Relaxed crystal structures

VFe6Ge (R3m), relaxed in r2SCAN:
{"group": "R3m", "cell": {"a": 4.085, "c": 20.118}, "sites": [["V", "3a", 0, 0, 0], ["Fe", "3a", 0, 0, 0.1257], ["Ge", "3a", 0, 0, 0.2527], ["Fe", "3a", 0, 0, 0.3802], ["Fe", "3a", 0, 0, 0.5041], ["Fe", "3a", 0, 0, 0.6291], ["Fe", "3a", 0, 0, 0.7517], ["Fe", "3a", 0, 0, 0.8727]]}
